Relaxed structures from a DFT study of Au on Nb's site at the coherent twin boundary on (112) in Nb (Im-3m)

They can include metastable forms and reference structures, such as a clean host or a free molecule. Learned potentials proposed many of the starting structures, and made any amorphous part.

A guest at one site (AuNb155), relaxed in r2SCAN with the slip held:
156
Lattice="0 -9.3442 0 8.5832 4.6721 0 0 0 35.1298" pbc="T T T"
Nb 0.497 -7.008 0.66
Nb 3.356 -7.008 0.665
Nb 0.502 -2.336 0.662
Nb 3.359 -2.336 0.66
Nb 6.216 -2.336 0.666
Nb 6.222 2.336 0.661
Nb 2.409 -4.674 2.007
Nb 5.274 -4.679 2.008
Nb 8.136 -4.674 2.004
Nb 2.409 0.002 2.007
Nb 5.274 0.006 2.008
Nb 8.136 0.002 2.004
Nb 7.166 -2.336 3.344
Nb 4.322 2.336 3.345
Nb 1.446 -7.008 3.37
Nb 1.464 -2.336 3.361
Nb 4.327 -2.336 3.354
Nb 7.178 2.336 3.361
Nb 0.495 -4.676 4.717
Nb 3.357 -4.682 4.722
Nb 6.221 -4.676 4.72
Nb 0.495 0.004 4.717
Nb 3.357 0.01 4.722
Nb 6.221 0.004 4.72
Nb 2.411 -2.336 6.024
Nb 8.095 -2.336 6.037
Nb 2.403 -7.008 6.074
Nb 5.254 -2.336 6.056
Nb 5.225 2.336 6.051
Nb 8.12 2.336 6.055
Nb 4.3 -4.68 7.394
Nb 7.167 -4.682 7.374
Nb 1.45 -4.648 7.351
Nb 1.45 -0.024 7.351
Nb 4.3 0.008 7.394
Nb 7.167 0.01 7.374
Au 0.592 -7.008 8.707
Nb 6.269 -2.336 8.745
Nb 3.516 -7.008 8.792
Nb 0.62 -2.336 8.769
Nb 3.413 -2.336 8.752
Nb 6.379 2.336 8.766
Nb 2.025 -4.714 10.103
Nb 4.893 -4.669 10.124
Nb 7.739 -4.641 10.122
Nb 2.025 0.042 10.103
Nb 4.893 -0.003 10.124
Nb 7.739 -0.031 10.122
Nb 2.893 -7.008 11.54
Nb 0.006 -2.336 11.493
Nb 2.856 -2.336 11.502
Nb 5.724 -2.336 11.498
Nb 8.581 -2.336 11.503
Nb 5.735 2.336 11.506
Nb 0.94 -4.686 12.805
Nb 3.811 -4.67 12.82
Nb 6.678 -4.664 12.827
Nb 0.94 0.014 12.805
Nb 3.811 -0.003 12.82
Nb 6.678 -0.008 12.827
Nb 1.925 -7.008 14.164
Nb 1.924 -2.336 14.157
Nb 4.782 -2.336 14.175
Nb 7.642 -2.336 14.199
Nb 4.807 2.336 14.178
Nb 7.656 2.336 14.163
Nb 0.026 -4.675 15.52
Nb 2.886 -4.674 15.514
Nb 5.749 -4.673 15.526
Nb 0.026 0.003 15.52
Nb 2.886 0.002 15.514
Nb 5.749 0.001 15.526
Nb 0.988 -7.008 16.874
Nb 3.849 -7.008 16.871
Nb 0.982 -2.336 16.866
Nb 3.837 -2.336 16.869
Nb 6.699 -2.336 16.876
Nb 6.705 2.336 16.872
Nb 1.932 -4.672 18.217
Nb 4.79 -4.674 18.224
Nb 7.654 -4.674 18.223
Nb 1.932 0 18.217
Nb 4.79 0.002 18.224
Nb 7.654 0.001 18.223
Nb 0.019 -7.008 19.568
Nb 2.878 -7.008 19.562
Nb 0.015 -2.336 19.565
Nb 2.878 -2.336 19.562
Nb 5.74 -2.336 19.566
Nb 5.738 2.336 19.57
Nb 0.973 -4.671 20.919
Nb 3.833 -4.672 20.919
Nb 6.696 -4.673 20.92
Nb 0.973 -0.001 20.919
Nb 3.833 0 20.919
Nb 6.696 0.001 20.92
Nb 1.93 -7.008 22.274
Nb 1.929 -2.336 22.273
Nb 4.791 -2.336 22.273
Nb 7.653 -2.336 22.274
Nb 4.79 2.336 22.275
Nb 7.651 2.336 22.276
Nb 0.044 -4.672 23.617
Nb 2.904 -4.671 23.617
Nb 5.765 -4.671 23.618
Nb 0.044 0 23.617
Nb 2.904 -0.001 23.617
Nb 5.765 -0.001 23.618
Nb 0.987 -7.008 24.941
Nb 3.848 -7.008 24.942
Nb 0.987 -2.336 24.941
Nb 3.848 -2.336 24.94
Nb 6.709 -2.336 24.942
Nb 6.709 2.336 24.943
Nb 1.828 -4.672 26.323
Nb 4.689 -4.672 26.323
Nb 7.551 -4.672 26.323
Nb 1.828 0 26.323
Nb 4.689 -0.001 26.323
Nb 7.551 0 26.323
Nb 0.395 -7.008 27.686
Nb 3.257 -7.008 27.686
Nb 0.397 -2.336 27.687
Nb 3.259 -2.336 27.688
Nb 6.119 -2.336 27.687
Nb 6.117 2.336 27.687
Nb 2.413 -4.671 29.068
Nb 5.274 -4.671 29.068
Nb 8.136 -4.672 29.069
Nb 2.413 -0.001 29.068
Nb 5.274 -0.001 29.068
Nb 8.136 0 29.069
Nb 1.469 -7.008 30.389
Nb 1.468 -2.336 30.392
Nb 4.33 -2.336 30.393
Nb 7.192 -2.336 30.393
Nb 4.331 2.336 30.391
Nb 7.191 2.336 30.391
Nb 0.494 -4.672 31.737
Nb 3.355 -4.672 31.737
Nb 6.216 -4.673 31.736
Nb 0.494 0 31.737
Nb 3.355 0 31.737
Nb 6.216 0 31.736
Nb 2.398 -7.008 33.089
Nb 2.401 -2.336 33.091
Nb 5.26 -2.336 33.09
Nb 8.12 -2.336 33.088
Nb 5.26 2.336 33.087
Nb 8.121 2.336 33.09
Nb 1.445 -4.673 34.445
Nb 4.305 -4.675 34.442
Nb 7.168 -4.674 34.442
Nb 1.445 0.001 34.445
Nb 4.305 0.002 34.442
Nb 7.168 0.002 34.442

A guest at one site (AuNb155), relaxed in r2SCAN with the slip held:
156
Lattice="0 -9.3442 0 8.5832 4.6721 0 0 0 35.1298" pbc="T T T"
Nb 0.498 -7 0.652
Nb 3.356 -7.008 0.651
Nb 0.498 -2.344 0.652
Nb 3.356 -2.336 0.651
Nb 6.215 -2.325 0.665
Nb 6.215 2.325 0.665
Nb 2.42 -4.672 1.996
Nb 5.275 -4.672 1.997
Nb 8.124 -4.672 1.979
Nb 2.419 0 2.008
Nb 5.289 0 1.998
Nb 8.133 0 2.014
Nb 1.456 -7.004 3.353
Nb 1.456 -2.34 3.353
Nb 4.318 -2.335 3.365
Nb 7.187 -2.336 3.379
Nb 4.318 2.335 3.365
Nb 7.187 2.336 3.379
Nb 0.488 0 4.613
Nb 0.503 -4.672 4.724
Nb 3.392 -4.672 4.688
Nb 6.244 -4.672 4.721
Nb 3.36 0 4.712
Nb 6.193 0 4.717
Nb 2.415 -6.96 6.014
Nb 2.415 -2.384 6.014
Nb 5.27 -2.346 6.067
Nb 8.133 -2.349 6.055
Nb 5.27 2.346 6.067
Nb 8.133 2.349 6.055
Au 1.478 0 7.288
Nb 1.441 -4.672 7.373
Nb 4.284 -4.672 7.379
Nb 7.167 -4.672 7.417
Nb 4.345 0 7.38
Nb 7.196 0 7.376
Nb 0.588 -7.009 8.769
Nb 3.436 -7.014 8.753
Nb 0.588 -2.335 8.769
Nb 3.436 -2.331 8.753
Nb 6.311 -2.342 8.762
Nb 6.311 2.342 8.762
Nb 2.006 -4.672 10.112
Nb 4.856 -4.672 10.139
Nb 1.959 0 10.141
Nb 4.876 0 10.092
Nb 7.75 0 10.128
Nb 7.65 -4.672 10.204
Nb 2.837 -7.038 11.489
Nb 2.837 -2.306 11.489
Nb 5.699 -2.33 11.512
Nb 8.57 -2.34 11.499
Nb 5.699 2.33 11.512
Nb 8.57 2.34 11.499
Nb 0.939 -4.672 12.826
Nb 3.791 -4.672 12.826
Nb 6.643 -4.672 12.848
Nb 0.945 0 12.828
Nb 3.816 0 12.819
Nb 6.67 0 12.834
Nb 1.932 -7.013 14.167
Nb 1.932 -2.331 14.167
Nb 4.78 -2.33 14.169
Nb 7.648 -2.331 14.175
Nb 4.78 2.33 14.169
Nb 7.648 2.331 14.175
Nb 0.026 -4.672 15.526
Nb 2.886 -4.672 15.515
Nb 5.748 -4.672 15.515
Nb 0.03 0 15.523
Nb 2.888 0 15.527
Nb 5.747 0 15.525
Nb 0.987 -7.008 16.875
Nb 3.847 -7.008 16.876
Nb 0.987 -2.336 16.875
Nb 3.847 -2.336 16.876
Nb 6.709 -2.337 16.88
Nb 6.709 2.337 16.88
Nb 1.938 -4.672 18.217
Nb 4.801 -4.672 18.219
Nb 7.66 -4.672 18.226
Nb 1.937 0 18.224
Nb 4.799 0 18.225
Nb 7.661 0 18.223
Nb 0.028 -7.007 19.569
Nb 2.888 -7.006 19.565
Nb 0.028 -2.337 19.569
Nb 2.888 -2.338 19.565
Nb 5.749 -2.336 19.566
Nb 5.749 2.336 19.566
Nb 0.985 -4.672 20.921
Nb 3.845 -4.672 20.92
Nb 6.706 -4.672 20.92
Nb 0.985 0 20.923
Nb 3.847 0 20.921
Nb 6.708 0 20.922
Nb 1.942 -7.008 22.274
Nb 1.942 -2.336 22.274
Nb 4.802 -2.336 22.274
Nb 7.664 -2.336 22.276
Nb 4.802 2.336 22.274
Nb 7.664 2.336 22.276
Nb 0.054 -4.672 23.618
Nb 2.914 -4.672 23.616
Nb 5.776 -4.672 23.618
Nb 0.055 0 23.619
Nb 2.915 0 23.616
Nb 5.777 0 23.619
Nb 0.997 -7.008 24.943
Nb 3.859 -7.008 24.942
Nb 0.997 -2.337 24.943
Nb 3.859 -2.336 24.942
Nb 6.72 -2.337 24.944
Nb 6.72 2.337 24.944
Nb 1.835 -4.672 26.322
Nb 4.697 -4.672 26.321
Nb 7.559 -4.672 26.322
Nb 1.835 0 26.323
Nb 4.698 0 26.323
Nb 7.558 0 26.322
Nb 0.393 -7.009 27.686
Nb 3.254 -7.008 27.684
Nb 0.393 -2.335 27.686
Nb 3.254 -2.336 27.684
Nb 6.114 -2.337 27.684
Nb 6.114 2.337 27.684
Nb 2.41 -4.672 29.067
Nb 5.271 -4.672 29.071
Nb 8.131 -4.672 29.073
Nb 2.411 0 29.065
Nb 5.272 0 29.068
Nb 8.133 0 29.066
Nb 1.464 -7.008 30.39
Nb 1.464 -2.337 30.39
Nb 4.326 -2.336 30.391
Nb 7.185 -2.337 30.393
Nb 4.326 2.336 30.391
Nb 7.185 2.337 30.393
Nb 0.487 -4.672 31.735
Nb 3.352 -4.672 31.734
Nb 6.213 -4.672 31.738
Nb 0.487 0 31.733
Nb 3.351 0 31.728
Nb 6.21 0 31.731
Nb 2.395 -7.009 33.082
Nb 2.395 -2.336 33.082
Nb 5.255 -2.334 33.085
Nb 8.117 -2.334 33.09
Nb 5.255 2.334 33.085
Nb 8.117 2.334 33.09
Nb 1.444 -4.672 34.44
Nb 4.305 -4.672 34.441
Nb 1.446 0 34.439
Nb 4.3 0 34.448
Nb 7.161 0 34.442
Nb 7.164 -4.672 34.459

A guest at one site (AuNb155), relaxed in r2SCAN with the slip held:
156
Lattice="0 -9.3442 0 8.5832 4.6721 0 0 0 35.1298" pbc="T T T"
Nb 0.494 -7.008 0.641
Nb 6.237 2.336 0.645
Nb 3.365 -7.008 0.669
Nb 0.503 -2.336 0.664
Nb 3.365 -2.336 0.662
Nb 6.224 -2.336 0.658
Nb 2.408 -4.672 2.009
Nb 5.268 -4.676 2.014
Nb 8.144 -4.67 2.018
Nb 2.408 -0.001 2.009
Nb 5.268 0.004 2.014
Nb 8.144 -0.002 2.018
Nb 1.445 -7.008 3.316
Nb 4.331 -2.336 3.332
Nb 7.143 2.336 3.345
Nb 1.447 -2.336 3.372
Nb 7.183 -2.336 3.367
Nb 4.305 2.336 3.364
Nb 0.503 -4.686 4.714
Nb 6.227 -4.674 4.717
Nb 3.371 -4.644 4.688
Nb 0.503 0.014 4.714
Nb 3.371 -0.029 4.688
Nb 6.227 0.001 4.717
Nb 5.215 -2.336 6.048
Nb 5.28 2.336 6.045
Nb 8.133 2.336 6.041
Au 2.389 -7.008 6.06
Nb 2.388 -2.336 6.053
Nb 8.064 -2.336 6.057
Nb 4.272 -4.699 7.373
Nb 7.146 -4.672 7.369
Nb 1.417 -4.627 7.385
Nb 1.417 -0.046 7.385
Nb 4.272 0.027 7.373
Nb 7.146 0 7.369
Nb 0.6 -7.008 8.73
Nb 3.454 -2.336 8.748
Nb 6.287 2.336 8.746
Nb 3.473 -7.008 8.793
Nb 0.561 -2.336 8.785
Nb 6.355 -2.336 8.76
Nb 2.034 -4.679 10.115
Nb 4.892 -4.663 10.103
Nb 7.763 -4.671 10.112
Nb 2.034 0.007 10.115
Nb 4.892 -0.01 10.103
Nb 7.763 -0.002 10.112
Nb 0.018 -7.008 11.494
Nb 2.878 -7.008 11.511
Nb 0.007 -2.336 11.515
Nb 2.868 -2.336 11.491
Nb 5.738 -2.336 11.492
Nb 5.73 2.336 11.501
Nb 0.957 -4.674 12.827
Nb 3.822 -4.672 12.821
Nb 6.68 -4.665 12.82
Nb 0.957 0.002 12.827
Nb 3.822 0 12.821
Nb 6.68 -0.007 12.82
Nb 1.938 -7.008 14.162
Nb 1.932 -2.336 14.165
Nb 4.794 -2.336 14.16
Nb 7.653 -2.336 14.165
Nb 4.798 2.336 14.167
Nb 7.653 2.336 14.164
Nb 0.026 -4.674 15.522
Nb 2.887 -4.671 15.521
Nb 5.748 -4.67 15.519
Nb 0.026 0.002 15.522
Nb 2.887 -0.001 15.521
Nb 5.748 -0.003 15.519
Nb 0.98 -7.008 16.876
Nb 3.842 -7.008 16.874
Nb 0.981 -2.336 16.875
Nb 3.84 -2.336 16.873
Nb 6.702 -2.336 16.877
Nb 6.703 2.336 16.874
Nb 1.927 -4.671 18.221
Nb 4.788 -4.672 18.22
Nb 7.65 -4.672 18.22
Nb 1.927 -0.001 18.221
Nb 4.788 0 18.22
Nb 7.65 0 18.22
Nb 0.012 -7.008 19.566
Nb 2.873 -7.008 19.566
Nb 0.012 -2.336 19.567
Nb 2.873 -2.336 19.569
Nb 5.734 -2.336 19.567
Nb 5.734 2.336 19.566
Nb 0.968 -4.672 20.921
Nb 3.83 -4.672 20.922
Nb 6.69 -4.672 20.921
Nb 0.968 0 20.921
Nb 3.83 0 20.922
Nb 6.69 0 20.921
Nb 1.925 -7.008 22.274
Nb 1.925 -2.336 22.276
Nb 4.787 -2.336 22.275
Nb 7.648 -2.336 22.275
Nb 4.786 2.336 22.274
Nb 7.647 2.336 22.276
Nb 0.038 -4.672 23.619
Nb 2.899 -4.672 23.619
Nb 5.76 -4.672 23.619
Nb 0.038 0 23.619
Nb 2.899 0 23.619
Nb 5.76 0 23.619
Nb 0.981 -7.008 24.942
Nb 3.842 -7.008 24.942
Nb 0.983 -2.336 24.943
Nb 3.845 -2.336 24.944
Nb 6.704 -2.336 24.943
Nb 6.705 2.336 24.943
Nb 1.827 -4.673 26.324
Nb 4.688 -4.671 26.325
Nb 7.549 -4.672 26.325
Nb 1.827 0.001 26.324
Nb 4.688 -0.001 26.325
Nb 7.549 0 26.325
Nb 0.399 -7.008 27.692
Nb 3.26 -7.008 27.685
Nb 0.4 -2.336 27.686
Nb 3.259 -2.336 27.688
Nb 6.122 -2.336 27.689
Nb 6.121 2.336 27.687
Nb 2.419 -4.672 29.07
Nb 5.28 -4.671 29.071
Nb 8.141 -4.673 29.07
Nb 2.419 0 29.07
Nb 5.28 -0.001 29.071
Nb 8.141 0.001 29.07
Nb 1.475 -7.008 30.393
Nb 1.474 -2.336 30.394
Nb 4.337 -2.336 30.395
Nb 7.198 -2.336 30.396
Nb 4.337 2.336 30.391
Nb 7.196 2.336 30.392
Nb 0.503 -4.672 31.736
Nb 3.364 -4.672 31.737
Nb 6.223 -4.674 31.737
Nb 0.503 0 31.736
Nb 3.364 0 31.737
Nb 6.223 0.002 31.737
Nb 2.409 -7.008 33.094
Nb 2.41 -2.336 33.093
Nb 5.267 -2.336 33.091
Nb 8.126 -2.336 33.103
Nb 5.269 2.336 33.098
Nb 8.131 2.336 33.089
Nb 1.451 -4.67 34.445
Nb 4.309 -4.673 34.445
Nb 1.451 -0.002 34.445
Nb 4.309 0.001 34.445
Nb 7.173 -4.678 34.451
Nb 7.173 0.006 34.451

A guest at one site (AuNb155), relaxed in r2SCAN with the slip held:
156
Lattice="0 -9.3442 0 8.5832 4.6721 0 0 0 35.1298" pbc="T T T"
Nb 3.375 -6.975 0.635
Nb 3.375 -2.369 0.635
Nb 0.505 -7.019 0.662
Nb 0.505 -2.325 0.662
Nb 6.23 -2.337 0.667
Nb 6.23 2.337 0.667
Nb 2.411 -4.672 2.002
Nb 5.243 -4.672 2.01
Nb 8.088 -4.672 2.005
Au 2.408 0 2.003
Nb 5.318 0 1.998
Nb 8.163 0 1.999
Nb 4.303 -2.32 3.349
Nb 7.168 -2.337 3.348
Nb 4.303 2.32 3.349
Nb 7.168 2.337 3.348
Nb 1.439 -6.979 3.374
Nb 1.439 -2.366 3.374
Nb 0.483 -4.672 4.725
Nb 3.364 -4.672 4.695
Nb 6.247 -4.672 4.72
Nb 0.504 0 4.697
Nb 3.371 0 4.743
Nb 6.215 0 4.701
Nb 2.391 -7.009 6.042
Nb 2.391 -2.335 6.042
Nb 5.241 -2.335 6.035
Nb 8.115 -2.337 6.043
Nb 5.241 2.335 6.035
Nb 8.115 2.337 6.043
Nb 1.439 -4.672 7.373
Nb 4.301 -4.672 7.366
Nb 7.15 -4.672 7.384
Nb 1.437 0 7.358
Nb 4.303 0 7.387
Nb 7.161 0 7.378
Nb 6.319 -2.34 8.748
Nb 6.319 2.34 8.748
Nb 0.599 -7.01 8.754
Nb 3.457 -7.007 8.754
Nb 0.599 -2.334 8.754
Nb 3.457 -2.338 8.754
Nb 2.026 -4.672 10.119
Nb 4.889 -4.672 10.114
Nb 7.751 -4.672 10.116
Nb 2.029 0 10.115
Nb 4.894 0 10.114
Nb 7.753 0 10.115
Nb 0.01 -7.009 11.498
Nb 2.871 -7.009 11.499
Nb 0.01 -2.335 11.498
Nb 2.871 -2.335 11.499
Nb 5.732 -2.338 11.499
Nb 5.732 2.338 11.499
Nb 0.953 -4.672 12.823
Nb 3.815 -4.672 12.823
Nb 6.675 -4.672 12.824
Nb 0.955 0 12.821
Nb 3.817 0 12.824
Nb 6.676 0 12.822
Nb 1.929 -7.008 14.166
Nb 1.929 -2.336 14.166
Nb 4.789 -2.336 14.167
Nb 7.65 -2.337 14.167
Nb 4.789 2.336 14.167
Nb 7.65 2.337 14.167
Nb 0.024 -4.672 15.52
Nb 2.885 -4.672 15.521
Nb 5.747 -4.672 15.521
Nb 0.025 0 15.521
Nb 2.886 0 15.521
Nb 5.746 0 15.52
Nb 0.98 -7.009 16.875
Nb 3.842 -7.008 16.875
Nb 0.98 -2.336 16.875
Nb 3.842 -2.336 16.875
Nb 6.703 -2.336 16.875
Nb 6.703 2.336 16.875
Nb 1.928 -4.672 18.22
Nb 4.79 -4.672 18.221
Nb 7.651 -4.672 18.222
Nb 1.928 0 18.222
Nb 4.789 0 18.221
Nb 7.65 0 18.221
Nb 0.014 -7.008 19.568
Nb 2.876 -7.008 19.567
Nb 0.014 -2.336 19.568
Nb 2.876 -2.336 19.567
Nb 5.737 -2.336 19.568
Nb 5.737 2.336 19.568
Nb 0.972 -4.672 20.922
Nb 3.832 -4.672 20.922
Nb 6.693 -4.672 20.921
Nb 0.97 0 20.922
Nb 3.832 0 20.922
Nb 6.694 0 20.921
Nb 1.928 -7.008 22.276
Nb 1.928 -2.336 22.276
Nb 4.789 -2.336 22.276
Nb 7.65 -2.336 22.276
Nb 4.789 2.336 22.276
Nb 7.65 2.336 22.276
Nb 0.042 -4.672 23.62
Nb 2.903 -4.672 23.621
Nb 5.764 -4.672 23.62
Nb 0.041 0 23.622
Nb 2.903 0 23.619
Nb 5.764 0 23.619
Nb 0.986 -7.008 24.944
Nb 3.847 -7.009 24.945
Nb 0.986 -2.336 24.944
Nb 3.847 -2.336 24.945
Nb 6.708 -2.337 24.944
Nb 6.708 2.337 24.944
Nb 1.829 -4.672 26.327
Nb 4.691 -4.672 26.327
Nb 7.553 -4.672 26.329
Nb 1.83 0 26.322
Nb 4.692 0 26.325
Nb 7.551 0 26.323
Nb 0.398 -7.006 27.688
Nb 3.259 -7.01 27.69
Nb 0.398 -2.338 27.688
Nb 3.259 -2.334 27.69
Nb 6.119 -2.334 27.688
Nb 6.119 2.334 27.688
Nb 2.419 -4.672 29.074
Nb 5.278 -4.672 29.07
Nb 8.137 -4.672 29.081
Nb 2.418 0 29.073
Nb 5.278 0 29.078
Nb 8.142 0 29.071
Nb 1.474 -7.006 30.395
Nb 1.474 -2.338 30.395
Nb 4.334 -2.335 30.396
Nb 7.195 -2.332 30.399
Nb 4.334 2.335 30.396
Nb 7.195 2.332 30.399
Nb 0.5 -4.672 31.742
Nb 3.362 -4.672 31.739
Nb 6.221 -4.672 31.737
Nb 0.489 0 31.724
Nb 3.362 0 31.749
Nb 6.23 0 31.725
Nb 2.396 -7.01 33.097
Nb 2.396 -2.335 33.097
Nb 5.258 -2.332 33.103
Nb 8.13 -2.338 33.104
Nb 5.258 2.332 33.103
Nb 8.13 2.338 33.104
Nb 4.323 -4.672 34.424
Nb 7.175 -4.672 34.449
Nb 1.437 0 34.406
Nb 7.136 0 34.431
Nb 1.443 -4.672 34.455
Nb 4.303 0 34.456

A guest at one site (AuNb155), relaxed in r2SCAN with the slip held:
156
Lattice="0 -9.3442 0 8.5832 4.6721 0 0 0 35.1298" pbc="T T T"
Au 0.498 -7.008 0.657
Nb 3.404 -7.008 0.656
Nb 0.498 -2.336 0.657
Nb 3.33 -2.336 0.663
Nb 6.175 -2.336 0.658
Nb 6.249 2.336 0.651
Nb 2.401 -4.683 1.993
Nb 5.262 -4.673 1.993
Nb 8.117 -4.705 2.023
Nb 2.401 0.011 1.993
Nb 5.262 0.001 1.993
Nb 8.117 0.032 2.023
Nb 1.461 -2.336 3.344
Nb 7.183 -2.336 3.338
Nb 4.308 2.336 3.348
Nb 1.461 -7.008 3.389
Nb 4.345 -2.336 3.368
Nb 7.163 2.336 3.373
Nb 0.504 -4.673 4.7
Nb 3.354 -4.673 4.691
Nb 6.227 -4.67 4.695
Nb 0.504 0.001 4.7
Nb 3.354 0.001 4.691
Nb 6.227 -0.002 4.695
Nb 2.385 -2.336 6.047
Nb 8.103 -2.336 6.037
Nb 5.245 2.336 6.049
Nb 8.106 2.336 6.05
Nb 2.393 -7.008 6.061
Nb 5.235 -2.336 6.059
Nb 1.441 -4.67 7.374
Nb 4.304 -4.667 7.369
Nb 7.165 -4.673 7.372
Nb 1.441 -0.002 7.374
Nb 4.304 -0.005 7.369
Nb 7.165 0.001 7.372
Nb 3.458 -7.008 8.744
Nb 6.318 -2.336 8.745
Nb 0.596 -7.008 8.751
Nb 0.594 -2.336 8.752
Nb 3.455 -2.336 8.754
Nb 6.317 2.336 8.754
Nb 2.028 -4.672 10.12
Nb 4.89 -4.671 10.117
Nb 7.751 -4.671 10.117
Nb 2.028 0 10.12
Nb 4.89 -0.002 10.117
Nb 7.751 -0.001 10.117
Nb 0.012 -7.008 11.498
Nb 2.873 -7.008 11.498
Nb 0.008 -2.336 11.5
Nb 2.871 -2.336 11.5
Nb 5.732 -2.336 11.498
Nb 5.731 2.336 11.499
Nb 0.953 -4.672 12.823
Nb 3.814 -4.672 12.824
Nb 6.675 -4.672 12.823
Nb 0.953 0 12.823
Nb 3.814 0 12.824
Nb 6.675 0 12.823
Nb 1.928 -7.008 14.167
Nb 1.928 -2.336 14.167
Nb 4.789 -2.336 14.167
Nb 7.651 -2.336 14.167
Nb 4.789 2.336 14.168
Nb 7.65 2.336 14.167
Nb 0.024 -4.672 15.521
Nb 2.885 -4.672 15.521
Nb 5.746 -4.672 15.521
Nb 0.024 0 15.521
Nb 2.885 0 15.521
Nb 5.746 0 15.521
Nb 0.981 -7.008 16.876
Nb 3.842 -7.008 16.876
Nb 0.981 -2.336 16.875
Nb 3.842 -2.336 16.876
Nb 6.703 -2.336 16.876
Nb 6.703 2.336 16.875
Nb 1.928 -4.672 18.222
Nb 4.79 -4.672 18.222
Nb 7.651 -4.672 18.222
Nb 1.928 0 18.222
Nb 4.79 0 18.222
Nb 7.651 0 18.222
Nb 0.015 -7.008 19.568
Nb 2.876 -7.008 19.568
Nb 0.015 -2.336 19.569
Nb 2.876 -2.336 19.568
Nb 5.737 -2.336 19.567
Nb 5.737 2.336 19.568
Nb 0.972 -4.672 20.923
Nb 3.833 -4.672 20.923
Nb 6.694 -4.672 20.922
Nb 0.972 0 20.923
Nb 3.833 0 20.923
Nb 6.694 0 20.922
Nb 1.929 -7.008 22.277
Nb 1.929 -2.336 22.277
Nb 4.79 -2.336 22.276
Nb 7.651 -2.336 22.277
Nb 4.79 2.336 22.276
Nb 7.651 2.336 22.276
Nb 0.043 -4.672 23.621
Nb 2.904 -4.673 23.621
Nb 5.765 -4.672 23.62
Nb 0.043 0 23.621
Nb 2.904 0 23.621
Nb 5.765 0 23.62
Nb 0.984 -7.008 24.946
Nb 3.847 -7.008 24.945
Nb 0.988 -2.336 24.944
Nb 3.848 -2.336 24.945
Nb 6.707 -2.336 24.946
Nb 6.708 2.336 24.944
Nb 1.828 -4.674 26.327
Nb 4.689 -4.674 26.327
Nb 7.551 -4.672 26.324
Nb 1.828 0.001 26.327
Nb 4.689 0.002 26.327
Nb 7.551 0 26.324
Nb 0.4 -7.008 27.693
Nb 3.261 -7.008 27.699
Nb 0.402 -2.336 27.691
Nb 3.262 -2.336 27.689
Nb 6.121 -2.336 27.699
Nb 6.124 2.336 27.689
Nb 2.414 -4.671 29.072
Nb 5.275 -4.677 29.075
Nb 8.138 -4.674 29.069
Nb 2.414 -0.001 29.072
Nb 5.275 0.005 29.075
Nb 8.138 0.002 29.069
Nb 1.476 -7.008 30.406
Nb 1.473 -2.336 30.394
Nb 4.334 -2.336 30.395
Nb 7.187 -2.336 30.382
Nb 4.344 2.336 30.384
Nb 7.194 2.336 30.397
Nb 0.492 -4.673 31.744
Nb 3.353 -4.674 31.748
Nb 0.492 0.001 31.744
Nb 3.353 0.002 31.748
Nb 6.226 -4.671 31.752
Nb 6.226 -0.001 31.752
Nb 2.396 -7.008 33.105
Nb 2.416 -2.336 33.07
Nb 5.271 -2.336 33.096
Nb 8.118 -2.336 33.055
Nb 5.234 2.336 33.075
Nb 8.119 2.336 33.1
Nb 1.462 -4.64 34.421
Nb 1.462 -0.032 34.421
Nb 4.317 -4.671 34.45
Nb 7.178 -4.661 34.451
Nb 4.317 -0.001 34.45
Nb 7.178 -0.011 34.451
